Relaxed surfaces of Ca3Al2Ge3O12 (Ia-3d)

Miller indices refer to the conventional cell with roughly a = 12.1 Å. A slab's termination, or an adsorbate's site, needn't be the most stable one. Unless it was free, the lattice is the bulk crystal's, which may come from another functional.

A (100) slab (16 Al, 24 Ca, 24 Ge and 96 O atoms), relaxed in r2SCAN with the first 68 atoms held:
160
Lattice="12.1166 0 0 0 12.1166 0 0 0 26.8624" pbc="T T F"
O 8.686 1.24 11.475
O 3.43 4.818 11.475
O 9.489 7.299 11.475
O 2.628 10.876 11.475
O 4.818 2.451 11.653
O 7.299 3.608 11.653
O 1.24 8.509 11.653
O 10.876 9.666 11.653
Ge 1.515 0 12.054
Ca 4.544 0 12.054
Ge 7.573 0 12.054
Ca 10.602 0 12.054
Al 3.029 3.029 12.054
Al 9.087 3.029 12.054
Ca 1.515 6.058 12.054
Ge 4.544 6.058 12.054
Ca 7.573 6.058 12.054
Ge 10.602 6.058 12.054
Al 3.029 9.087 12.054
Al 9.087 9.087 12.054
O 10.876 2.451 12.455
O 1.24 3.608 12.455
O 7.299 8.509 12.455
O 4.818 9.666 12.455
O 2.628 1.24 12.632
O 9.489 4.818 12.632
O 3.43 7.299 12.632
O 8.686 10.876 12.632
O 6.459 0.579 13.294
O 5.657 5.48 13.294
O 11.715 6.637 13.294
O 0.401 11.538 13.294
Ge 0 3.029 13.568
Ca 6.058 3.029 13.568
Ca 0 9.087 13.568
Ge 6.058 9.087 13.568
O 8.509 2.628 13.842
O 3.608 3.43 13.842
O 9.666 8.686 13.842
O 2.451 9.489 13.842
O 10.328 0.401 14.504
O 1.789 5.657 14.504
O 7.847 6.459 14.504
O 4.27 11.715 14.504
O 0.579 1.789 14.682
O 11.538 4.27 14.682
O 5.48 7.847 14.682
O 6.637 10.328 14.682
Al 0 0 15.083
Al 6.058 0 15.083
Ca 3.029 1.515 15.083
Ge 9.087 1.515 15.083
Ge 3.029 4.544 15.083
Ca 9.087 4.544 15.083
Al 0 6.058 15.083
Al 6.058 6.058 15.083
Ca 3.029 7.573 15.083
Ge 9.087 7.573 15.083
Ge 3.029 10.602 15.083
Ca 9.087 10.602 15.083
O 5.48 1.789 15.484
O 6.637 4.27 15.484
O 0.579 7.847 15.484
O 11.538 10.328 15.484
O 7.847 0.401 15.661
O 4.27 5.657 15.661
O 10.328 6.459 15.661
O 1.789 11.715 15.661
Ge 0 3.029 7.333
Ge 6.058 9.087 7.333
Ca 6.058 3.029 7.562
Ca 0 9.087 7.562
O 3.796 2.579 7.747
O 8.32 3.479 7.747
O 2.262 8.637 7.747
O 9.854 9.538 7.747
O 1.79 0.359 8.432
O 10.327 5.699 8.432
O 4.269 6.417 8.432
O 7.848 11.758 8.432
O 11.588 1.76 8.516
O 0.529 4.299 8.516
O 6.587 7.818 8.516
O 5.53 10.357 8.516
Ge 3.089 1.49 8.922
Ge 9.028 4.568 8.922
Ge 2.969 7.549 8.922
Ge 9.147 10.626 8.922
Ca 9.036 1.57 9.072
Ca 3.08 4.488 9.072
Ca 9.139 7.629 9.072
Ca 2.978 10.546 9.072
Al 0.091 0.125 9.189
Al 12.026 5.933 9.189
Al 5.967 6.184 9.189
Al 6.149 11.991 9.189
O 6.558 1.758 9.349
O 5.558 4.3 9.349
O 11.617 7.816 9.349
O 0.5 10.359 9.349
O 4.33 0.316 9.414
O 7.786 5.742 9.414
O 1.728 6.374 9.414
O 10.388 11.801 9.414
O 2.481 2.58 10.188
O 9.635 3.479 10.188
O 3.577 8.638 10.188
O 8.54 9.537 10.188
Ca 0 3.029 10.565
Ge 6.058 3.029 10.553
Ge 0 9.087 10.553
Ca 6.058 9.087 10.565
O 0.403 0.639 10.839
O 11.713 5.42 10.839
O 5.655 6.697 10.839
O 6.461 11.478 10.839
O 9.735 2.654 16.205
O 2.382 3.404 16.205
O 8.44 8.713 16.205
O 3.676 9.462 16.205
Ge 6.058 3.029 16.673
Ge 0 9.087 16.673
O 11.711 0.594 16.836
O 0.406 5.465 16.836
O 6.464 6.652 16.836
O 5.653 11.523 16.836
Ca 0 3.029 16.901
Ca 6.058 9.087 16.901
O 3.466 1.26 17.481
O 8.65 4.798 17.481
O 2.592 7.318 17.481
O 9.525 10.857 17.481
O 7.358 2.435 17.644
O 4.758 3.623 17.644
O 10.816 8.493 17.644
O 1.3 9.682 17.644
Al 9.078 2.962 17.896
Al 3.039 3.096 17.896
Al 9.097 9.021 17.896
Al 3.019 9.154 17.896
Ge 10.596 0.038 18.133
Ge 1.52 6.02 18.133
Ge 7.578 6.096 18.133
Ge 4.538 12.078 18.133
Ca 7.485 0.083 18.327
Ca 4.632 5.975 18.327
Ca 10.69 6.141 18.327
Ca 1.427 12.034 18.327
O 1.574 2.251 18.468
O 10.543 3.807 18.468
O 4.484 8.309 18.468
O 7.632 9.866 18.468
O 9.447 1.291 18.561
O 2.67 4.767 18.561
O 8.728 7.349 18.561
O 3.388 10.825 18.561
O 5.561 0.526 19.368
O 6.556 5.533 19.368
O 0.497 6.584 19.368
O 11.619 11.591 19.368
